Relaxed surfaces of ScPd6Sn (P4/mmm)

Miller indices refer to the conventional cell with roughly a = 5.7 Å, c = 4.0 Å. A slab's termination, or an adsorbate's site, needn't be the most stable one. Unless it was free, the lattice is the bulk crystal's, which may come from another functional.

A (201) slab (24 Pd, 4 Sc and 4 Sn atoms), relaxed in RPBE:
32
Lattice="5.7349 0 0 0 9.9569 0 0 0 21.9484" pbc="T T F"
Pd 1.436 0.841 7.469
Pd 4.299 0.841 7.469
Pd 2.867 3.318 7.493
Pd 1.429 5.792 7.502
Pd 4.306 5.792 7.502
Sn 2.867 8.25 7.533
Pd 0 8.303 7.462
Sc 0 3.323 7.586
Sn 2.867 1.67 9.721
Sc 0 6.655 9.726
Pd 0 1.671 9.792
Pd 1.418 4.169 9.813
Pd 4.317 4.169 9.813
Pd 1.412 9.12 9.807
Pd 4.323 9.12 9.807
Pd 2.867 6.641 9.873
Pd 2.867 0.036 12.076
Pd 1.418 2.508 12.135
Pd 4.317 2.508 12.135
Pd 1.412 7.514 12.141
Pd 4.323 7.514 12.141
Sc 0 0.023 12.223
Pd 0 5.007 12.157
Sn 2.867 5.008 12.227
Pd 1.429 0.885 14.446
Pd 4.306 0.885 14.446
Sc 0 3.355 14.363
Sn 2.867 8.385 14.415
Pd 2.867 3.36 14.456
Pd 1.436 5.837 14.479
Pd 4.299 5.837 14.479
Pd 0 8.332 14.487

A (201) slab with C added as an adsorbate (1 C, 48 Pd, 8 Sc and 8 Sn atoms), relaxed in RPBE with the first 32 atoms held:
65
Lattice="-11.4697 0 0 -5.7349 -9.9569 0 0 0 21.9484" pbc="T T F"
Pd -15.768 -9.116 6.219
Pd -12.906 -9.116 6.219
Pd -10.033 -9.116 6.219
Pd -7.171 -9.116 6.219
Pd -14.337 -6.639 6.243
Pd -8.602 -6.639 6.243
Pd -11.47 -1.654 6.212
Pd -5.735 -1.654 6.212
Sc -11.47 -6.634 6.336
Sc -5.735 -6.634 6.336
Pd -12.899 -4.164 6.252
Pd -10.04 -4.164 6.252
Pd -7.164 -4.164 6.252
Pd -4.306 -4.164 6.252
Sn -8.602 -1.707 6.283
Sn -2.867 -1.707 6.283
Sn -14.337 -8.287 8.471
Pd -11.47 -8.286 8.542
Sn -8.602 -8.287 8.471
Pd -5.735 -8.286 8.542
Sc -11.47 -3.302 8.476
Sc -5.735 -3.302 8.476
Pd -12.888 -5.787 8.563
Pd -10.052 -5.787 8.563
Pd -7.153 -5.787 8.563
Pd -4.317 -5.787 8.563
Pd -8.602 -3.316 8.623
Pd -2.867 -3.316 8.623
Pd -10.058 -0.836 8.557
Pd -7.147 -0.836 8.557
Pd -4.323 -0.836 8.557
Pd -1.412 -0.836 8.557
Pd -14.337 -9.925 10.835
Pd -8.602 -9.91 10.816
Sn -2.867 -4.949 10.831
Pd -12.896 -7.435 10.912
Pd -10.052 -7.448 10.883
Pd -7.152 -7.448 10.883
Pd -4.309 -7.435 10.912
Pd -11.505 -4.957 10.948
Pd -5.7 -4.957 10.948
Pd -4.303 -2.469 10.929
Pd -1.432 -2.469 10.929
Pd -10.071 -2.449 10.891
Pd -7.133 -2.449 10.891
Sc -11.475 -9.936 10.961
Sc -5.729 -9.936 10.961
Sn -8.602 -4.94 10.959
Sc -11.368 -6.661 13.117
Sc -5.837 -6.661 13.117
Pd -15.788 -9.098 13.208
Pd -12.886 -9.098 13.208
Pd -10.047 -9.061 13.199
Pd -7.157 -9.061 13.199
Pd -8.602 -6.583 13.204
Pd -10.033 -4.119 13.23
Pd -7.172 -4.119 13.23
Pd -11.469 -1.616 13.24
Sn -8.602 -1.592 13.192
Pd -5.736 -1.616 13.24
Sn -2.867 -1.475 13.165
Pd -14.337 -6.693 13.251
Pd -12.881 -4.106 13.334
Pd -4.324 -4.106 13.334
C -14.337 -5.039 14.154

A (201) slab with C added as an adsorbate (1 C, 48 Pd, 8 Sc and 8 Sn atoms), relaxed in RPBE with the first 32 atoms held:
65
Lattice="-11.4697 0 0 -5.7349 -9.9569 0 0 0 21.9484" pbc="T T F"
Pd -15.768 -9.116 6.219
Pd -12.906 -9.116 6.219
Pd -10.033 -9.116 6.219
Pd -7.171 -9.116 6.219
Pd -14.337 -6.639 6.243
Pd -8.602 -6.639 6.243
Pd -11.47 -1.654 6.212
Pd -5.735 -1.654 6.212
Sc -11.47 -6.634 6.336
Sc -5.735 -6.634 6.336
Pd -12.899 -4.164 6.252
Pd -10.04 -4.164 6.252
Pd -7.164 -4.164 6.252
Pd -4.306 -4.164 6.252
Sn -8.602 -1.707 6.283
Sn -2.867 -1.707 6.283
Sn -14.337 -8.287 8.471
Pd -11.47 -8.286 8.542
Sn -8.602 -8.287 8.471
Pd -5.735 -8.286 8.542
Sc -11.47 -3.302 8.476
Sc -5.735 -3.302 8.476
Pd -12.888 -5.787 8.563
Pd -10.052 -5.787 8.563
Pd -7.153 -5.787 8.563
Pd -4.317 -5.787 8.563
Pd -8.602 -3.316 8.623
Pd -2.867 -3.316 8.623
Pd -10.058 -0.836 8.557
Pd -7.147 -0.836 8.557
Pd -4.323 -0.836 8.557
Pd -1.412 -0.836 8.557
Pd -14.337 -9.928 10.83
Sc -11.476 -9.94 10.922
Pd -8.602 -9.925 10.88
Sc -5.728 -9.94 10.922
Pd -12.884 -7.46 10.878
Pd -10.046 -7.458 10.923
Pd -7.159 -7.458 10.923
Pd -4.32 -7.46 10.878
Pd -11.467 -4.959 10.903
Pd -5.738 -4.959 10.903
Sn -8.602 -4.943 10.928
Pd -12.876 -2.448 10.876
Pd -10.059 -2.442 10.89
Pd -7.145 -2.442 10.89
Pd -4.328 -2.448 10.876
Sn -2.867 -4.96 10.963
Sc -11.53 -6.59 13.12
Sc -5.674 -6.59 13.12
Pd -15.802 -9.083 13.169
Pd -12.872 -9.083 13.169
Pd -14.337 -6.606 13.195
Pd -12.902 -4.135 13.217
Pd -10.029 -4.132 13.197
Pd -7.175 -4.132 13.197
Pd -4.303 -4.135 13.217
Sn -2.867 -1.675 13.163
Pd -11.49 -1.61 13.205
Sn -8.602 -1.59 13.174
Pd -5.715 -1.61 13.205
Pd -10.027 -9.072 13.406
Pd -7.178 -9.072 13.406
Pd -8.602 -6.554 13.37
C -8.602 -8.171 14.355

A (201) slab with CH3 added as an adsorbate (1 C, 3 H, 48 Pd, 8 Sc and 8 Sn atoms), relaxed in RPBE with the first 32 atoms held:
68
Lattice="-11.4697 0 0 -5.7349 -9.9569 0 0 0 21.9484" pbc="T T F"
Pd -15.768 -9.116 6.219
Pd -12.906 -9.116 6.219
Pd -10.033 -9.116 6.219
Pd -7.171 -9.116 6.219
Pd -14.337 -6.639 6.243
Pd -8.602 -6.639 6.243
Pd -11.47 -1.654 6.212
Pd -5.735 -1.654 6.212
Sc -11.47 -6.634 6.336
Sc -5.735 -6.634 6.336
Pd -12.899 -4.164 6.252
Pd -10.04 -4.164 6.252
Pd -7.164 -4.164 6.252
Pd -4.306 -4.164 6.252
Sn -8.602 -1.707 6.283
Sn -2.867 -1.707 6.283
Sn -14.337 -8.287 8.471
Pd -11.47 -8.286 8.542
Sn -8.602 -8.287 8.471
Pd -5.735 -8.286 8.542
Sc -11.47 -3.302 8.476
Sc -5.735 -3.302 8.476
Pd -12.888 -5.787 8.563
Pd -10.052 -5.787 8.563
Pd -7.153 -5.787 8.563
Pd -4.317 -5.787 8.563
Pd -8.602 -3.316 8.623
Pd -2.867 -3.316 8.623
Pd -10.058 -0.836 8.557
Pd -7.147 -0.836 8.557
Pd -4.323 -0.836 8.557
Pd -1.412 -0.836 8.557
Pd -14.308 -9.925 10.858
Pd -8.632 -9.925 10.859
Pd -12.892 -7.457 10.876
Pd -10.048 -7.456 10.876
Pd -7.156 -7.466 10.872
Pd -4.314 -7.466 10.872
Pd -11.47 -4.952 10.899
Pd -5.735 -4.963 10.91
Pd -7.147 -2.457 10.882
Pd -4.322 -2.458 10.882
Pd -10.059 -2.441 10.883
Pd -1.41 -2.44 10.883
Sc -11.47 -9.94 10.969
Sc -5.735 -9.939 10.969
Sn -8.604 -4.955 10.966
Sn -2.865 -4.955 10.966
Sc -11.469 -6.637 13.115
Sc -5.735 -6.618 13.106
Pd -15.776 -9.084 13.185
Pd -12.883 -9.079 13.238
Pd -10.058 -9.076 13.24
Pd -7.163 -9.084 13.184
Pd -14.369 -6.595 13.18
Pd -8.569 -6.595 13.18
Pd -12.91 -4.127 13.214
Pd -10.029 -4.128 13.214
Pd -7.174 -4.123 13.226
Pd -4.296 -4.124 13.226
Pd -5.733 -1.65 13.21
Pd -11.469 -1.641 13.233
Sn -8.609 -1.59 13.16
Sn -2.86 -1.59 13.16
C -11.464 -8.382 15.01
H -11.47 -7.322 15.349
H -12.341 -8.844 15.499
H -10.585 -8.836 15.505

A (201) slab (30 Pd, 5 Sc and 5 Sn atoms), relaxed in r2SCAN:
40
Lattice="5.6279 0 0 0 9.7863 0 0 0 24.1206" pbc="T T F"
Pd 1.412 0.835 7.493
Pd 4.216 0.835 7.493
Sc 0 3.272 7.538
Pd 2.814 3.266 7.521
Pd 1.401 5.709 7.496
Pd 4.227 5.709 7.496
Sn 2.814 8.127 7.516
Pd 0 8.173 7.47
Sn 2.814 1.645 9.728
Sc 0 6.559 9.721
Pd 0 1.667 9.761
Pd 1.389 4.114 9.759
Pd 4.239 4.114 9.759
Pd 2.814 6.545 9.788
Pd 1.392 8.988 9.778
Pd 4.236 8.988 9.778
Sc 0 0.038 12.06
Pd 2.814 0.038 12.06
Pd 1.4 2.475 12.052
Pd 4.228 2.475 12.052
Pd 0 4.932 12.06
Sn 2.814 4.932 12.06
Pd 1.4 7.388 12.069
Pd 4.228 7.388 12.069
Pd 1.392 0.875 14.343
Pd 4.236 0.875 14.343
Pd 2.814 3.318 14.333
Sc 0 3.304 14.4
Pd 1.389 5.75 14.361
Pd 4.239 5.75 14.361
Pd 0 8.196 14.359
Sn 2.814 8.218 14.392
Sn 2.814 1.736 16.604
Pd 1.401 4.154 16.624
Pd 4.227 4.154 16.624
Sc 0 6.591 16.583
Pd 2.814 6.597 16.599
Pd 1.412 9.028 16.628
Pd 4.216 9.028 16.628
Pd 0 1.691 16.65

A (100) slab (36 Pd, 6 Sc and 6 Sn atoms), relaxed in r2SCAN:
48
Lattice="5.6279 0 0 0 8.0061 0 0 0 31.7837" pbc="T T F"
Pd 0 0 7.551
Sn 2.814 0 7.699
Pd 1.398 2.008 8.904
Pd 4.23 2.008 8.904
Pd 1.398 5.998 8.904
Pd 4.23 5.998 8.904
Sc 0 0 10.227
Pd 2.814 4.003 10.229
Sc 0 4.003 10.277
Pd 2.814 0 10.378
Pd 1.395 2.027 11.674
Pd 4.233 2.027 11.674
Pd 1.395 5.98 11.674
Pd 4.233 5.98 11.674
Pd 0 0 13.068
Sn 2.814 0 13.133
Pd 0 4.003 13.083
Sn 2.814 4.003 13.061
Pd 1.396 2 14.495
Pd 4.232 2 14.495
Pd 1.396 6.006 14.495
Pd 4.232 6.006 14.495
Sc 0 0 15.881
Pd 2.814 0 15.914
Sc 0 4.003 15.902
Pd 2.814 4.003 15.87
Pd 1.396 2.003 17.289
Pd 4.232 2.003 17.289
Pd 1.396 6.003 17.289
Pd 4.232 6.003 17.289
Pd 0 0 18.701
Sn 2.814 0 18.722
Pd 0 4.003 18.716
Sn 2.814 4.003 18.651
Pd 1.395 1.977 20.11
Pd 4.233 1.977 20.11
Pd 1.395 6.03 20.11
Pd 4.233 6.03 20.11
Pd 2.814 4.003 21.405
Sc 0 0 21.506
Pd 2.814 0 21.554
Sc 0 4.003 21.556
Pd 1.398 1.995 22.88
Pd 4.23 1.995 22.88
Pd 1.398 6.011 22.88
Pd 4.23 6.011 22.88
Sn 2.814 4.003 24.085
Pd 0 4.003 24.233

A (101) slab (48 Pd, 8 Sc and 8 Sn atoms), relaxed in r2SCAN:
64
Lattice="5.6279 0 0 0 13.8127 0 0 0 27.9482" pbc="T T F"
Sc 0 0.107 7.698
Pd 2.814 13.754 7.661
Pd 1.404 2.288 8.294
Pd 4.224 2.288 8.294
Pd 1.381 9.251 8.424
Pd 4.247 9.251 8.424
Sn 2.814 11.426 9.011
Pd 0 11.616 9
Pd 0 4.592 9.081
Sn 2.814 4.594 9.124
Pd 1.409 6.883 9.854
Pd 4.219 6.883 9.854
Pd 1.392 0.02 9.959
Pd 4.236 0.02 9.959
Sc 0 2.343 10.674
Pd 2.814 2.32 10.736
Sc 0 9.232 10.737
Pd 2.814 9.173 10.756
Pd 1.392 4.626 11.531
Pd 4.236 4.626 11.531
Pd 1.408 11.524 11.514
Pd 4.22 11.524 11.514
Pd 0 6.938 12.329
Sn 2.814 6.929 12.288
Pd 0 0.016 12.382
Sn 2.814 0.01 12.395
Pd 1.396 2.344 13.141
Pd 4.232 2.344 13.141
Pd 1.403 9.253 13.181
Pd 4.225 9.253 13.181
Pd 2.814 4.645 13.956
Sc 0 4.657 13.994
Sc 0 11.53 13.954
Pd 2.814 11.543 13.992
Pd 1.396 0.031 14.807
Pd 4.232 0.031 14.807
Pd 1.403 6.934 14.767
Pd 4.225 6.934 14.767
Pd 0 2.359 15.566
Sn 2.814 2.365 15.553
Pd 0 9.249 15.619
Sn 2.814 9.258 15.66
Pd 1.408 4.664 16.434
Pd 4.22 4.664 16.434
Pd 1.392 11.561 16.418
Pd 4.236 11.561 16.418
Pd 2.814 0.054 17.212
Sc 0 6.955 17.211
Pd 2.814 7.014 17.192
Sc 0 0.031 17.274
Pd 1.392 2.355 17.989
Pd 4.236 2.355 17.989
Pd 1.409 9.304 18.095
Pd 4.219 9.304 18.095
Sn 2.814 11.594 18.824
Pd 0 4.571 18.948
Sn 2.814 4.761 18.937
Pd 0 11.596 18.867
Pd 1.381 6.937 19.524
Pd 4.247 6.937 19.524
Pd 1.404 0.086 19.654
Pd 4.224 0.086 19.654
Sc 0 2.268 20.251
Pd 2.814 2.434 20.288

A (001) slab (18 Pd, 3 Sc and 3 Sn atoms), relaxed in r2SCAN with the first 8 atoms held:
24
Lattice="5.6279 0 0 0 5.6279 0 0 0 24.9077" pbc="T T F"
Sc 0 0 11.453
Pd 2.814 0 11.453
Pd 0 2.814 11.453
Sn 2.814 2.814 11.453
Pd 1.399 1.399 13.455
Pd 4.228 1.399 13.455
Pd 1.399 4.228 13.455
Pd 4.228 4.228 13.455
Sn 2.814 2.814 7.381
Pd 2.814 0 7.485
Pd 0 2.814 7.485
Sc 0 0 7.605
Pd 1.4 1.4 9.429
Pd 4.227 1.4 9.429
Pd 1.4 4.227 9.429
Pd 4.227 4.227 9.429
Pd 2.814 0 15.437
Pd 0 2.814 15.437
Sc 0 0 15.487
Sn 2.814 2.814 15.528
Pd 1.393 1.393 17.386
Pd 4.234 1.393 17.386
Pd 1.393 4.234 17.386
Pd 4.234 4.234 17.386
